Relaxed structures: Pnma LaGaO3(001) on F-43m AlP(110)

1 cell of LaGaO3(001) on 2 of AlP(110), with [100] along [001]; the film is strained by −0.5% and −0.6% in the plane and +0.5% along its normal. The learned potential PET-MAD placed the film on the substrate, for up to three pairs of terminations. DFT then relaxed up to 6 Å on each side of the interface, with the rest of the substrate held and the rest of the film rigid, and the same atoms of each slab alone.

The interface (20 Al, 14 Ga, 14 La, 42 O and 20 P atoms), relaxed in r2SCAN+rVV10:
110
Lattice="0 5.4636 0 -7.7267 0 0 0 0 51.2" pbc="T T F"
P -3.868 1.223 6.7
P -0.005 1.223 6.7
Al -5.799 2.326 7.308
Al -1.936 2.326 7.308
Al -3.864 0.003 8.723
Al -0.001 0.003 8.723
P -5.797 4.099 8.817
P -1.934 4.099 8.817
P -3.863 1.342 10.716
P 0 1.342 10.716
Al -5.794 2.717 10.755
Al -1.93 2.717 10.755
Al -3.863 0 12.663
Al 0 0 12.663
P -5.795 4.098 12.663
P -1.932 4.098 12.663
P -3.863 1.366 14.594
P 0 1.366 14.594
Al -5.795 2.732 14.594
Al -1.932 2.732 14.594
Al -3.863 0 16.526
Al 0 0 16.526
P -5.795 4.098 16.526
P -1.932 4.098 16.526
P -3.863 1.366 18.457
P 0 1.366 18.457
Al -5.795 2.732 18.457
Al -1.932 2.732 18.457
P -5.793 4.093 20.391
P -1.93 4.097 20.398
Al -7.725 5.462 20.39
Al -3.862 5.463 20.391
P -3.859 1.381 22.318
P 0 1.379 22.317
Al -1.929 2.749 22.348
Al -5.793 2.76 22.348
Al -3.822 5.434 24.194
Al -0.036 5.434 24.196
P -1.93 4.002 24.344
P -5.792 4.066 24.306
O -3.756 0.942 25.74
O -0.097 0.941 25.743
La -5.788 2.158 26.694
La -1.925 2.275 26.903
Ga -7.718 5.077 27.116
Ga -3.858 5.077 27.112
O -5.789 5.207 27.137
O -1.924 4.972 27.368
O -7.551 3.341 27.892
O -4.027 3.345 27.896
O -3.93 0.747 28.645
O -7.646 0.744 28.655
O -1.924 2.434 29.402
Ga -3.845 2.376 29.685
Ga -0.004 2.379 29.688
La -5.787 5.018 29.686
La -1.926 5.244 29.802
O -5.787 2.43 29.97
O -3.661 3.907 30.928
O -0.188 3.922 30.913
O -3.591 1.21 31.276
O -0.252 1.226 31.293
O -5.79 5.2 32.082
La -1.928 2.522 32.447
La -5.784 2.317 32.493
Ga -7.719 5.152 32.469
Ga -3.856 5.152 32.469
O -1.921 5.111 32.855
O -7.431 3.643 33.712
O -4.131 3.686 33.744
O -7.432 0.912 33.995
O -4.129 0.955 33.962
O -1.921 2.384 34.852
Ga -7.719 2.421 35.239
Ga -3.855 2.421 35.239
La -5.783 5.05 35.215
La -1.927 5.254 35.26
O -5.79 2.465 35.624
O -3.58 3.889 36.512
O -0.277 3.931 36.48
O -3.579 1.156 36.731
O -0.28 1.199 36.764
O -5.79 5.2 37.619
La -5.784 2.317 38.03
La -1.928 2.522 37.984
Ga -7.719 5.152 38.007
Ga -3.856 5.152 38.006
O -1.921 5.111 38.392
O -7.431 3.643 39.249
O -4.131 3.686 39.281
O -7.412 0.923 39.527
O -4.156 0.954 39.503
O -1.92 2.304 40.428
Ga -7.704 2.408 40.778
Ga -3.864 2.412 40.78
La -5.782 5.091 40.813
La -1.929 5.278 40.784
O -5.784 2.54 41.169
O -3.559 3.937 41.925
O -0.272 3.953 41.904
O -3.708 1.13 42.322
O -0.134 1.14 42.34
Ga -3.786 4.953 43.516
Ga -0.06 4.958 43.504
O -5.782 5.274 43.455
La -5.785 2.379 43.586
La -1.924 2.427 43.594
O -1.926 5.42 43.931
O -7.678 3.361 44.515
O -3.897 3.351 44.528

The strained slab of Pnma LaGaO3(001) alone (14 Ga, 14 La and 42 O atoms), relaxed in r2SCAN+rVV10:
70
Lattice="0 5.4636 0 -7.7267 0 0 0 0 32" pbc="T T F"
O -3.812 1.511 6.725
O -0.029 1.504 6.731
O -5.783 4.933 7.333
La -5.783 2.449 7.635
La -1.921 2.5 7.639
Ga -7.651 5.375 7.737
Ga -3.919 5.379 7.731
O -1.925 5.082 7.79
O -7.59 3.73 8.875
O -3.981 3.737 8.89
O -7.443 0.919 9.338
O -4.139 0.927 9.327
O -1.922 2.328 10.075
La -1.929 5.246 10.408
Ga -3.841 2.46 10.457
Ga -0.006 2.462 10.461
La -5.786 5.062 10.46
O -5.787 2.582 10.786
O -3.553 3.946 11.701
O -0.297 3.966 11.683
O -3.598 1.225 11.988
O -0.24 1.248 12.012
O -5.789 5.227 12.835
La -5.783 2.344 13.246
La -1.926 2.549 13.2
Ga -7.718 5.179 13.223
Ga -3.854 5.179 13.222
O -1.92 5.138 13.608
O -7.43 3.671 14.465
O -4.13 3.713 14.497
O -7.431 0.939 14.748
O -4.128 0.982 14.715
O -1.92 2.411 15.605
Ga -7.718 2.448 15.992
Ga -3.854 2.448 15.992
La -5.782 5.077 15.968
La -1.926 5.281 16.014
O -5.788 2.492 16.377
O -0.276 3.959 17.233
O -3.578 3.916 17.265
O -3.578 1.183 17.484
O -0.279 1.226 17.517
O -5.789 5.227 18.373
La -1.926 2.549 18.737
La -5.783 2.344 18.783
Ga -7.718 5.179 18.76
Ga -3.854 5.179 18.76
O -1.92 5.138 19.145
O -7.43 3.671 20.002
O -4.13 3.713 20.034
O -7.41 0.95 20.28
O -4.155 0.981 20.256
O -1.919 2.331 21.181
Ga -7.703 2.435 21.531
Ga -3.862 2.439 21.533
La -1.927 5.305 21.537
La -5.78 5.118 21.567
O -5.783 2.567 21.922
O -3.557 3.964 22.678
O -0.271 3.98 22.657
O -3.706 1.158 23.075
O -0.133 1.167 23.093
O -5.781 5.301 24.208
La -5.784 2.406 24.34
La -1.923 2.454 24.347
Ga -3.784 4.98 24.269
Ga -0.058 4.985 24.258
O -1.924 5.447 24.685
O -7.677 3.388 25.268
O -3.895 3.378 25.281

The strained slab of Pnma LaGaO3(001) alone (14 Ga, 14 La and 42 O atoms), relaxed in r2SCAN+rVV10:
70
Lattice="0 5.4636 0 -7.7267 0 0 0 0 32" pbc="T T F"
O -7.637 0.805 6.67
O -3.886 4.392 6.677
O -1.858 2.703 7.398
La -1.877 5.33 7.564
Ga -0.002 2.401 7.699
Ga -3.776 2.837 7.726
La -5.748 5.357 7.676
O -5.783 2.645 7.813
O -3.66 1.129 8.713
O -0.111 4.133 8.852
O -0.141 1.467 9.325
O -3.68 3.791 9.376
O -5.748 5.374 10.117
La -5.802 2.686 10.41
Ga -7.685 5.389 10.438
La -1.898 2.624 10.451
Ga -3.842 5.385 10.454
O -1.91 5.394 10.741
O -4.067 1.478 11.623
O -7.456 3.983 11.786
O -7.407 1.245 11.882
O -4.08 4.213 12.045
O -1.904 2.692 12.826
La -5.768 0.014 13.191
Ga -7.696 2.644 13.213
Ga -3.833 2.644 13.213
La -1.898 5.273 13.237
O -5.762 2.603 13.599
O -3.545 1.135 14.456
O -0.245 1.178 14.488
O -3.546 3.868 14.739
O -0.243 3.91 14.706
O -5.762 5.339 15.596
La -1.897 2.542 15.959
La -5.768 2.746 16.005
Ga -7.695 5.376 15.983
Ga -3.833 5.376 15.983
O -1.903 5.42 16.368
O -4.117 1.423 17.224
O -7.42 1.381 17.256
O -7.42 4.111 17.475
O -4.12 4.155 17.509
O -1.904 2.692 18.364
La -5.768 0.014 18.728
Ga -7.696 2.644 18.751
Ga -3.833 2.644 18.751
La -1.898 5.273 18.774
O -5.762 2.603 19.136
O -3.545 1.135 19.993
O -0.245 1.178 20.025
O -0.263 3.955 20.142
O -3.577 3.835 20.335
O -5.732 5.334 21.183
La -5.786 2.67 21.532
Ga -7.701 5.361 21.512
Ga -3.825 5.388 21.494
La -1.834 2.59 21.561
O -1.935 5.348 21.871
O -4.006 1.491 22.646
O -7.469 3.883 22.694
O -7.514 1.207 22.911
O -4.04 4.16 23.37
O -1.831 2.617 24.168
La -1.978 0.009 24.293
Ga -3.939 2.493 24.282
Ga -7.698 3.005 24.332
La -5.853 0.063 24.395
O -5.919 2.53 24.658
O -3.807 0.974 25.342
O -0.079 4.626 25.326
